Relaxed surfaces of Mn2Au2OS3 (P-6m2)

Miller indices refer to the conventional cell with roughly a = 3.4 Å, c = 27.6 Å. A slab's termination, or an adsorbate's site, needn't be the most stable one. Unless it was free, the lattice is the bulk crystal's, which may come from another functional.

A (10-10) slab (16 Au, 16 Mn, 8 O and 24 S atoms), relaxed in r2SCAN with the first 20 atoms held:
64
Lattice="3.4362 0 0 0 27.6466 0 0 0 25.1913" pbc="T T F"
Mn 0 3.711 11.108
Mn 0 10.168 11.108
Mn 0 17.478 11.108
Mn 0 23.936 11.108
O 1.718 4.525 12.1
Au 1.718 6.567 12.1
S 1.718 8.821 12.1
S 1.718 18.826 12.1
Au 1.718 21.08 12.1
O 1.718 23.122 12.1
Au 0 0 13.092
S 0 2.292 13.092
S 0 11.522 13.092
Au 0 13.823 13.092
S 0 16.125 13.092
S 0 25.354 13.092
Mn 1.718 3.711 14.084
Mn 1.718 10.168 14.084
Mn 1.718 17.478 14.084
Mn 1.718 23.936 14.084
S 0 11.513 6.934
S 0 16.133 6.934
S 0 2.333 7.151
S 0 25.314 7.151
Au 0 13.823 7.273
Au 0 0 7.44
Mn 1.718 10.334 8
Mn 1.718 17.312 8
Mn 1.718 3.518 8.299
Mn 1.718 24.128 8.299
S 0 8.868 8.88
S 0 18.778 8.879
Au 0 6.581 9.067
Au 0 21.065 9.067
O 0 4.5 9.159
O 0 23.147 9.16
S 1.718 11.525 10.15
S 1.718 16.122 10.15
Au 1.718 0 10.29
S 1.718 2.258 10.3
Au 1.718 13.823 10.265
S 1.718 25.388 10.3
O 0 4.598 14.727
O 0 23.048 14.726
Au 0 6.645 14.826
Au 0 21.002 14.826
S 0 8.879 15.081
S 0 18.767 15.081
Au 1.718 -0.001 15.811
S 1.718 2.318 16.104
S 1.718 25.328 16.104
S 1.718 11.509 16.313
Au 1.718 13.823 16.284
S 1.718 16.137 16.313
Mn 0 3.954 16.794
Mn 0 23.691 16.794
Mn 0 10.111 17.245
Mn 0 17.535 17.245
O 1.718 4.822 17.289
O 1.718 22.824 17.289
Au 1.718 6.822 17.687
Au 1.718 20.823 17.687
S 1.718 8.992 18.372
S 1.718 18.653 18.372

A (20-21) slab (28 Au, 28 Mn, 14 O and 42 S atoms), relaxed in r2SCAN with the first 47 atoms held:
112
Lattice="3.4362 0 0 1.7181 55.3732 0 0 0 25.799" pbc="T T F"
S 1.718 25.051 10.855
Mn 3.436 9.834 11.029
Au 1.718 27.34 10.978
S 3.436 46.192 10.999
S 1.718 29.629 11.101
Au 3.436 48.443 11.12
O 3.436 50.482 11.23
Mn 3.436 17.133 11.422
S 1.718 38.845 11.597
O 1.718 4.145 11.716
Au 1.718 41.143 11.721
Au 1.718 6.184 11.826
Mn 3.436 23.582 11.769
S 1.718 43.441 11.845
S 1.718 8.435 11.947
Mn 3.436 30.992 12.168
S 1.718 52.658 12.341
S 1.718 18.426 12.485
Mn 3.436 37.44 12.515
Au 1.718 54.947 12.464
S 3.436 1.863 12.587
Au 1.718 20.676 12.606
O 1.718 22.715 12.716
Mn 3.436 44.74 12.908
S 3.436 11.079 13.083
Au 3.436 13.377 13.207
O 1.718 31.752 13.202
S 3.436 15.675 13.33
Au 1.718 33.791 13.312
Mn 3.436 51.188 13.255
S 1.718 36.041 13.433
Mn 1.718 3.225 13.654
S 3.436 24.891 13.826
Au 3.436 27.18 13.95
Mn 1.718 9.674 14.001
S 1.718 46.032 13.971
S 3.436 29.469 14.073
Au 1.718 48.283 14.092
O 1.718 50.322 14.202
Mn 1.718 16.973 14.394
S 3.436 38.685 14.569
O 3.436 3.985 14.688
Mn 1.718 23.422 14.741
Au 3.436 40.983 14.692
Au 3.436 6.024 14.798
S 3.436 43.282 14.816
S 3.436 8.275 14.919
S 3.436 11.561 6.879
S 3.436 16.156 7.102
Au 3.436 13.842 7.304
S 3.436 25.192 7.791
Mn 1.718 10.378 7.925
S 3.436 29.874 8.049
Au 3.436 27.518 8.223
Mn 1.718 17.218 8.276
Mn 1.718 3.809 8.357
S 3.436 39.114 8.436
S 3.436 8.847 8.711
S 3.436 43.746 8.682
Mn 1.718 23.907 8.844
Au 3.436 6.593 8.893
Au 3.436 41.406 8.927
O 3.436 4.495 8.986
S 3.436 52.527 9.138
Mn 1.718 31.03 9.247
S 3.436 18.589 9.255
Mn 1.718 37.82 9.378
Au 3.436 20.859 9.481
Au 3.436 54.826 9.547
S 1.718 1.812 9.567
O 3.436 22.914 9.652
Mn 1.718 44.829 9.859
O 3.436 31.929 10.149
Au 3.436 34.005 10.127
S 3.436 36.298 10.09
S 1.718 11.301 10.181
Au 1.718 13.582 10.419
S 1.718 15.876 10.353
Mn 1.718 51.406 10.354
Mn 3.436 3.312 10.792
Mn 1.718 30.844 15.063
Au 3.436 20.452 15.336
O 3.436 22.504 15.336
S 3.436 18.204 15.459
O 3.436 31.778 15.538
Mn 1.718 37.233 15.556
S 3.436 52.446 15.572
Au 3.436 54.746 15.62
S 1.718 1.667 15.748
Au 3.436 33.807 15.91
Mn 1.718 44.604 15.957
Mn 1.718 50.862 16.187
S 1.718 10.862 16.302
Au 1.718 13.181 16.407
Au 1.718 27.088 16.516
Mn 3.436 3.17 16.576
S 1.718 15.497 16.566
S 3.436 36.008 16.604
O 3.436 49.935 16.669
S 1.718 24.743 16.798
S 1.718 29.37 16.841
Au 3.436 47.888 16.78
Mn 3.436 9.387 17.12
O 1.718 4.007 17.18
S 3.436 45.632 17.178
Mn 3.436 23.083 17.422
Au 1.718 6.019 17.528
Mn 3.436 16.859 17.551
O 1.718 22.184 17.874
Au 1.718 20.16 18.148
S 1.718 8.202 18.18
S 1.718 17.951 18.707

A (10-11) slab (16 Au, 16 Mn, 8 O and 24 S atoms), relaxed in r2SCAN with the first 25 atoms held:
64
Lattice="3.4362 0 0 1.7181 27.8063 0 0 0 26.3701" pbc="T T F"
Mn 3.436 9.473 10.94
O 1.718 3.756 11.322
Au 1.718 5.786 11.541
S 1.718 24.678 11.579
Mn 3.436 16.741 11.722
S 1.718 8.027 11.782
Au 1.718 26.957 11.824
S 3.436 1.43 12.07
Mn 3.436 23.162 12.414
S 1.718 17.975 12.853
S 3.436 10.606 13.057
Au 1.718 20.216 13.094
Mn 1.718 2.734 13.208
Au 3.436 12.895 13.304
O 1.718 22.246 13.313
S 3.436 15.183 13.55
Mn 1.718 9.155 13.899
O 3.436 3.437 14.281
Au 3.436 5.467 14.5
S 3.436 24.359 14.538
S 3.436 7.708 14.741
Mn 1.718 16.422 14.681
Au 3.436 26.639 14.783
S 1.718 1.112 15.028
Mn 1.718 22.843 15.372
S 3.436 11.383 6.86
S 3.436 15.955 7.346
Au 3.436 13.635 7.413
Mn 1.718 3.58 7.928
Mn 1.718 10.155 7.854
S 3.436 24.702 8.394
O 3.436 4.247 8.582
Au 3.436 6.34 8.606
S 3.436 8.599 8.57
Mn 1.718 16.938 8.584
Au 3.436 26.982 8.902
S 1.718 1.533 9.034
Mn 1.718 23.508 9.543
S 3.436 18.256 9.64
Au 3.436 20.493 10.059
S 1.718 10.97 10.157
Mn 3.436 2.971 10.343
O 3.436 22.529 10.378
Au 1.718 13.228 10.541
S 1.718 15.519 10.603
S 3.436 17.588 15.815
Au 3.436 19.841 15.806
O 3.436 21.89 15.911
Mn 3.436 2.414 16.092
S 1.718 10.199 16.285
Au 1.718 12.51 16.515
O 1.718 3.296 16.621
S 1.718 14.817 16.777
Mn 3.436 8.674 17.009
Au 1.718 5.275 17.134
Au 1.718 26.398 17.335
S 1.718 24.043 17.496
S 3.436 0.851 17.788
Mn 3.436 16.126 17.83
S 1.718 7.402 17.969
Mn 3.436 22.348 18.027
O 1.718 21.427 18.428
Au 1.718 19.392 18.599
S 1.718 17.156 19.041
